Relaxed structures from a DFT study of Al(C2H5)3F adsorbed on Al/Rh-terminated RhAl(110)

They can include metastable forms and reference structures, such as a clean host or a free molecule. Learned potentials proposed many of the starting structures, and made any amorphous part.

A slab (Al33C6FH15Rh32), relaxed in rev-vdW-DF2 with the first 32 atoms held:
87
Lattice="10.3569 0 0 -3.4523 9.7646 0 0 0 25" pbc="T T F"
Rh 0.863 1.221 6
Al 3.452 1.221 6
Rh 6.042 1.221 6
Al 8.631 1.221 6
Al 0 3.662 6
Rh 2.589 3.662 6
Al 5.178 3.662 6
Rh 7.768 3.662 6
Rh -0.863 6.103 6
Al 1.726 6.103 6
Rh 4.315 6.103 6
Al 6.905 6.103 6
Al -1.726 8.544 6
Rh 0.863 8.544 6
Al 3.452 8.544 6
Rh 6.042 8.544 6
Al 0 0 8.114
Rh 2.589 0 8.114
Al 5.178 0 8.114
Rh 7.768 0 8.114
Rh -0.863 2.441 8.114
Al 1.726 2.441 8.114
Rh 4.315 2.441 8.114
Al 6.905 2.441 8.114
Al -1.726 4.882 8.114
Rh 0.863 4.882 8.114
Al 3.452 4.882 8.114
Rh 6.042 4.882 8.114
Rh -2.589 7.324 8.114
Al 0 7.324 8.114
Rh 2.589 7.324 8.114
Al 5.179 7.324 8.114
Rh 0.863 1.217 10.177
Rh 6.037 1.234 10.215
Al 8.626 1.224 10.241
Al 0 3.665 10.231
Rh 2.597 3.655 10.188
Rh 7.746 3.666 10.214
Rh -0.86 6.105 10.182
Al 1.726 6.106 10.241
Rh 4.331 6.094 10.185
Al 6.911 6.108 10.249
Al -1.725 8.545 10.242
Rh 0.859 8.544 10.184
Al 3.446 8.541 10.231
Rh 6.046 8.543 10.176
Al 3.451 1.214 10.25
Al 5.181 3.657 10.272
Rh -0.852 2.447 12.227
Rh 0.869 4.884 12.245
Rh -2.578 7.336 12.248
Rh 2.591 7.321 12.244
Rh 4.314 9.746 12.225
Rh 4.297 2.432 12.285
Rh 6.033 4.904 12.308
Rh -0.876 9.753 12.253
Al 1.702 2.433 12.395
Al -1.699 4.894 12.371
Al 3.427 4.906 12.382
Al 5.173 7.343 12.395
Al 1.718 9.735 12.407
Al 6.903 9.763 12.428
Al 0.009 7.324 12.463
Al 6.925 2.418 12.625
H 5.673 4.622 14.19
H 4.17 2.328 14.406
F 6.968 2.381 14.452
H 7.17 5.542 14.824
C 6.193 5.109 15.1
H 5.15 7.072 15.196
H -0.786 2.904 15.326
C 3.758 2.544 15.447
H 3.337 3.561 15.401
H 2.916 1.839 15.555
H -0.895 4.592 15.844
C 5.283 6.132 15.764
H 4.276 5.726 15.945
Al 6.543 3.32 16.006
C -0.877 3.553 16.216
C 4.847 2.409 16.509
H 5.068 1.341 16.688
H 5.703 6.422 16.741
H 0.06 3.438 16.789
C 8.228 3.219 17.044
H 8.318 2.198 17.459
H 4.46 2.799 17.468
H 8.169 3.888 17.921

A slab (Al33C6FH15Rh32), relaxed in rev-vdW-DF2 with the first 32 atoms held:
87
Lattice="10.3569 0 0 -3.4523 9.7646 0 0 0 25" pbc="T T F"
Rh 0.863 1.221 6
Al 3.452 1.221 6
Rh 6.042 1.221 6
Al 8.631 1.221 6
Al 0 3.662 6
Rh 2.589 3.662 6
Al 5.178 3.662 6
Rh 7.768 3.662 6
Rh -0.863 6.103 6
Al 1.726 6.103 6
Rh 4.315 6.103 6
Al 6.905 6.103 6
Al -1.726 8.544 6
Rh 0.863 8.544 6
Al 3.452 8.544 6
Rh 6.042 8.544 6
Al 0 0 8.114
Rh 2.589 0 8.114
Al 5.178 0 8.114
Rh 7.768 0 8.114
Rh -0.863 2.441 8.114
Al 1.726 2.441 8.114
Rh 4.315 2.441 8.114
Al 6.905 2.441 8.114
Al -1.726 4.882 8.114
Rh 0.863 4.882 8.114
Al 3.452 4.882 8.114
Rh 6.042 4.882 8.114
Rh -2.589 7.324 8.114
Al 0 7.324 8.114
Rh 2.589 7.324 8.114
Al 5.179 7.324 8.114
Rh 0.862 1.224 10.176
Al 3.458 1.217 10.242
Rh 6.052 1.204 10.213
Al 8.634 1.23 10.249
Al 0 3.662 10.242
Rh 2.585 3.662 10.177
Al 5.182 3.662 10.232
Rh 7.77 3.663 10.184
Rh -0.863 6.1 10.184
Al 1.719 6.097 10.249
Rh 4.303 6.108 10.186
Al 6.907 6.101 10.242
Al -1.726 8.539 10.232
Rh 0.881 8.54 10.214
Rh 6.031 8.554 10.186
Al 3.447 8.548 10.27
Rh 4.319 2.454 12.227
Rh 6.038 4.884 12.246
Rh 7.765 7.325 12.245
Rh -0.876 9.757 12.227
Rh 7.786 0.004 12.294
Rh -0.852 2.454 12.25
Rh 0.854 4.867 12.252
Rh 2.591 7.304 12.291
Al 0.022 0.005 12.398
Al 1.73 2.439 12.43
Al 6.907 2.466 12.397
Al 3.454 4.859 12.401
Al -0.023 7.311 12.397
Al 5.209 7.301 12.373
Al 8.624 4.887 12.457
Al 5.145 0.023 12.651
H 2.877 7.33 14.21
H 4.385 9.393 14.18
F 5.121 0.028 14.493
C 7.911 0.082 15.245
H 7.829 1.18 15.152
H 1.506 6.829 15.284
C 2.561 7.154 15.313
H 10.121 0.146 15.395
H 3.315 5.078 15.456
H 4.521 6.325 15.829
H 5.944 8.353 15.838
C 3.452 6.074 15.914
Al 2.703 9.081 15.86
C 5.787 9.443 15.87
H 4.639 1.917 16.683
H 5.806 9.746 16.93
H 3.227 5.958 16.987
H 6.233 2.03 17.445
C 5.353 0.017 17.527
C 5.244 1.552 17.529
H 0.901 9.33 17.654
H 2.491 9.442 18.396
H 4.777 1.938 18.451

A slab (Al33C6FH15Rh32), relaxed in rev-vdW-DF2 with the first 32 atoms held:
87
Lattice="10.3569 0 0 -3.4523 9.7646 0 0 0 25" pbc="T T F"
Rh 0.863 1.221 6
Al 3.452 1.221 6
Rh 6.042 1.221 6
Al 8.631 1.221 6
Al 0 3.662 6
Rh 2.589 3.662 6
Al 5.178 3.662 6
Rh 7.768 3.662 6
Rh -0.863 6.103 6
Al 1.726 6.103 6
Rh 4.315 6.103 6
Al 6.905 6.103 6
Al -1.726 8.544 6
Rh 0.863 8.544 6
Al 3.452 8.544 6
Rh 6.042 8.544 6
Al 0 0 8.114
Rh 2.589 0 8.114
Al 5.178 0 8.114
Rh 7.768 0 8.114
Rh -0.863 2.441 8.114
Al 1.726 2.441 8.114
Rh 4.315 2.441 8.114
Al 6.905 2.441 8.114
Al -1.726 4.882 8.114
Rh 0.863 4.882 8.114
Al 3.452 4.882 8.114
Rh 6.042 4.882 8.114
Rh -2.589 7.324 8.114
Al 0 7.324 8.114
Rh 2.589 7.324 8.114
Al 5.179 7.324 8.114
Rh 0.863 1.217 10.177
Rh 6.037 1.234 10.216
Al 8.626 1.224 10.241
Al 0 3.665 10.231
Rh 2.597 3.655 10.188
Rh 7.746 3.666 10.214
Rh -0.86 6.105 10.182
Al 1.726 6.106 10.241
Rh 4.331 6.094 10.186
Al 6.911 6.108 10.249
Al -1.725 8.545 10.242
Rh 0.86 8.544 10.184
Al 3.446 8.54 10.231
Rh 6.046 8.543 10.176
Al 3.451 1.214 10.25
Al 5.181 3.657 10.272
Rh -0.851 2.447 12.227
Rh 0.87 4.884 12.245
Rh -2.578 7.336 12.248
Rh 2.591 7.321 12.244
Rh 4.314 9.745 12.225
Rh 4.296 2.432 12.285
Rh 6.033 4.903 12.307
Rh -0.876 9.753 12.253
Al 1.703 2.433 12.395
Al -1.699 4.894 12.371
Al 3.427 4.906 12.383
Al 5.173 7.342 12.396
Al 1.717 9.734 12.407
Al 6.903 9.763 12.428
Al 0.009 7.324 12.463
Al 6.925 2.417 12.621
H 5.68 4.623 14.192
H 4.171 2.333 14.407
F 6.968 2.376 14.447
H 7.182 5.536 14.825
C 6.203 5.105 15.102
H 5.166 7.07 15.204
H -0.787 2.852 15.315
C 3.761 2.549 15.448
H 3.344 3.568 15.404
H 2.916 1.847 15.556
H -0.872 4.545 15.82
C 5.299 6.13 15.771
Al 6.55 3.313 16.004
H 4.292 5.725 15.957
C -0.866 3.509 16.201
C 4.851 2.408 16.509
H 5.068 1.338 16.685
H 5.724 6.418 16.747
H 0.072 3.386 16.77
C 8.238 3.196 17.035
H 8.316 2.177 17.457
H 4.467 2.796 17.469
H 8.193 3.872 17.909

A slab (Al33C6FH15Rh32), relaxed in rev-vdW-DF2 with the first 32 atoms held:
87
Lattice="10.3569 0 0 -3.4523 9.7646 0 0 0 25" pbc="T T F"
Rh 0.863 1.221 6
Al 3.452 1.221 6
Rh 6.042 1.221 6
Al 8.631 1.221 6
Al 0 3.662 6
Rh 2.589 3.662 6
Al 5.178 3.662 6
Rh 7.768 3.662 6
Rh -0.863 6.103 6
Al 1.726 6.103 6
Rh 4.315 6.103 6
Al 6.905 6.103 6
Al -1.726 8.544 6
Rh 0.863 8.544 6
Al 3.452 8.544 6
Rh 6.042 8.544 6
Al 0 0 8.114
Rh 2.589 0 8.114
Al 5.178 0 8.114
Rh 7.768 0 8.114
Rh -0.863 2.441 8.114
Al 1.726 2.441 8.114
Rh 4.315 2.441 8.114
Al 6.905 2.441 8.114
Al -1.726 4.882 8.114
Rh 0.863 4.882 8.114
Al 3.452 4.882 8.114
Rh 6.042 4.882 8.114
Rh -2.589 7.324 8.114
Al 0 7.324 8.114
Rh 2.589 7.324 8.114
Al 5.179 7.324 8.114
Rh 0.875 1.204 10.214
Al 3.455 1.23 10.248
Rh 6.04 1.224 10.176
Al 8.637 1.218 10.242
Al 0.004 3.662 10.233
Rh 2.592 3.663 10.183
Al 5.178 3.662 10.241
Rh 7.764 3.662 10.178
Rh -0.874 6.108 10.187
Al 1.728 6.101 10.241
Rh 4.316 6.099 10.184
Al 6.898 6.098 10.249
Al 3.452 8.539 10.232
Rh 6.057 8.543 10.212
Rh 0.853 8.554 10.186
Al -1.732 8.547 10.268
Rh -0.86 2.456 12.227
Rh 4.326 2.454 12.25
Rh 0.861 4.884 12.246
Rh 2.586 7.325 12.243
Rh 4.304 9.758 12.227
Rh 2.606 0 12.296
Rh 6.032 4.866 12.251
Rh 7.765 7.303 12.286
Al 5.2 0.004 12.395
Al 6.909 2.439 12.429
Al 1.728 2.465 12.396
Al 8.634 4.862 12.412
Al 0.028 7.3 12.377
Al 5.154 7.313 12.393
Al 3.445 4.887 12.457
Al 10.325 0.026 12.659
H -0.828 9.329 14.154
H 7.731 7.274 14.251
F 10.312 0.05 14.499
H 2.743 1.14 15.103
C 2.766 0.041 15.203
H 1.529 9.707 15.31
H 6.361 5.426 15.375
C 7.728 7.166 15.404
H -1.73 6.56 15.615
H 5.55 6.993 15.577
C 6.463 6.427 15.831
H 0.695 8.219 15.797
C 0.621 9.319 15.809
Al -2.452 9.105 15.867
H -0.473 1.993 16.62
H 6.46 6.29 16.924
H 0.684 9.642 16.861
H 1.133 2.114 17.354
C 0.234 0.115 17.517
C 0.14 1.65 17.47
H 6.135 9.444 17.675
H -0.308 2.073 18.384
H -2.62 9.562 18.389

A slab (Al33C6FH15Rh32), relaxed in rev-vdW-DF2 with the first 32 atoms held:
87
Lattice="10.3569 0 0 -3.4523 9.7646 0 0 0 25" pbc="T T F"
Rh 0.863 1.221 6
Al 3.452 1.221 6
Rh 6.042 1.221 6
Al 8.631 1.221 6
Al 0 3.662 6
Rh 2.589 3.662 6
Al 5.178 3.662 6
Rh 7.768 3.662 6
Rh -0.863 6.103 6
Al 1.726 6.103 6
Rh 4.315 6.103 6
Al 6.905 6.103 6
Al -1.726 8.544 6
Rh 0.863 8.544 6
Al 3.452 8.544 6
Rh 6.042 8.544 6
Al 0 0 8.114
Rh 2.589 0 8.114
Al 5.178 0 8.114
Rh 7.768 0 8.114
Rh -0.863 2.441 8.114
Al 1.726 2.441 8.114
Rh 4.315 2.441 8.114
Al 6.905 2.441 8.114
Al -1.726 4.882 8.114
Rh 0.863 4.882 8.114
Al 3.452 4.882 8.114
Rh 6.042 4.882 8.114
Rh -2.589 7.324 8.114
Al 0 7.324 8.114
Rh 2.589 7.324 8.114
Al 5.179 7.324 8.114
Rh 0.841 1.226 10.215
Al 3.452 1.224 10.232
Rh 6.048 1.215 10.187
Rh 2.593 3.664 10.183
Al 5.179 3.665 10.24
Rh 7.784 3.651 10.188
Rh -0.859 6.103 10.176
Al 1.727 6.103 10.239
Rh 4.311 6.103 10.182
Al 6.899 6.099 10.231
Al -1.731 8.548 10.241
Rh 0.864 8.541 10.176
Al 3.451 8.537 10.246
Rh 6.038 8.556 10.213
Al 8.635 1.215 10.273
Al 0.006 3.665 10.256
Rh 2.597 0.007 12.225
Rh 4.323 2.444 12.246
Rh 0.876 4.901 12.249
Rh 6.046 4.879 12.241
Rh 2.576 7.311 12.249
Rh 7.766 7.307 12.226
Rh -0.863 2.46 12.317
Rh 4.294 9.752 12.276
Al 1.752 2.455 12.383
Al 6.883 2.464 12.388
Al -1.729 4.901 12.396
Al -0.002 7.326 12.429
Al 5.172 7.29 12.401
Al 1.701 9.758 12.395
Al 3.463 4.883 12.464
Al -3.433 9.74 12.64
H -0.406 2.455 14.218
H 4.105 9.467 14.452
F -3.431 9.705 14.47
H 8.159 2.169 14.707
C 9.156 2.502 15.047
H 8.543 4.632 15.159
H 2.537 1.007 15.337
C 3.713 9.479 15.518
H 6.567 0.636 15.603
H 3.017 8.623 15.561
C -1.242 3.865 15.716
H 2.022 2.65 15.752
H -0.229 4.266 15.875
Al 9.826 0.832 16.014
C 2.285 1.669 16.185
C 4.853 9.427 16.537
H 5.239 8.395 16.618
H 8.629 3.786 16.703
H 3.218 1.818 16.757
C 1.141 1.092 17.037
H 1.454 0.129 17.479
H 4.458 9.678 17.536
H 0.946 1.758 17.897

A slab (Al33C6FH15Rh32), relaxed in rev-vdW-DF2 with the first 32 atoms held:
87
Lattice="10.3569 0 0 -3.4523 9.7646 0 0 0 25" pbc="T T F"
Rh 0.863 1.221 6
Al 3.452 1.221 6
Rh 6.042 1.221 6
Al 8.631 1.221 6
Al 0 3.662 6
Rh 2.589 3.662 6
Al 5.178 3.662 6
Rh 7.768 3.662 6
Rh -0.863 6.103 6
Al 1.726 6.103 6
Rh 4.315 6.103 6
Al 6.905 6.103 6
Al -1.726 8.544 6
Rh 0.863 8.544 6
Al 3.452 8.544 6
Rh 6.042 8.544 6
Al 0 0 8.114
Rh 2.589 0 8.114
Al 5.178 0 8.114
Rh 7.768 0 8.114
Rh -0.863 2.441 8.114
Al 1.726 2.441 8.114
Rh 4.315 2.441 8.114
Al 6.905 2.441 8.114
Al -1.726 4.882 8.114
Rh 0.863 4.882 8.114
Al 3.452 4.882 8.114
Rh 6.042 4.882 8.114
Rh -2.589 7.324 8.114
Al 0 7.324 8.114
Rh 2.589 7.324 8.114
Al 5.179 7.324 8.114
Rh 0.89 1.191 10.213
Al 3.448 1.217 10.239
Rh 6.023 1.23 10.185
Al 8.629 1.221 10.237
Al -0.007 3.658 10.226
Rh 2.592 3.653 10.172
Al 5.172 3.666 10.23
Rh 7.751 3.675 10.182
Rh -0.887 6.138 10.22
Al 1.718 6.108 10.228
Rh 4.328 6.1 10.174
Al 6.907 6.111 10.242
Rh 6.078 8.529 10.21
Rh 0.828 8.553 10.217
Al 3.453 8.551 10.225
Al -1.718 8.54 10.359
Rh 7.742 0.022 12.239
Rh 4.291 2.469 12.237
Rh 9.467 2.454 12.24
Rh 0.853 4.878 12.216
Rh 6.023 4.894 12.245
Rh 2.587 7.331 12.214
Al 10.308 0.037 12.415
Al 6.91 2.434 12.382
Al 1.65 2.479 12.397
Al -1.689 4.876 12.361
Al 3.405 4.916 12.351
Al 5.112 7.384 12.387
Al 1.736 9.728 12.38
Rh 2.614 0.119 12.473
Rh 7.652 7.28 12.488
Al 0.077 7.265 12.632
H 4.313 2.577 14.328
H 5.996 4.803 14.29
Al -1.716 8.534 14.421
H 4.753 0.039 14.485
C 3.709 0.438 14.474
F -0.209 7.446 14.511
H -1.911 5.501 14.601
C 7.65 6.272 14.553
C 3.76 1.872 15.004
C 6.332 5.625 14.983
H 5.504 6.343 15.063
H 2.759 2.298 15.158
H -0.139 9.597 15.312
H -2.415 6.897 15.428
H 5.775 9.36 15.505
H 1.172 0.624 16.023
H 4.307 1.921 15.965
H 6.439 5.115 15.959
C -2.462 9.3 16.094
C 6.401 9.059 16.362
H 6.186 7.999 16.565
H -1.865 8.959 16.961
H 6.047 9.63 17.236
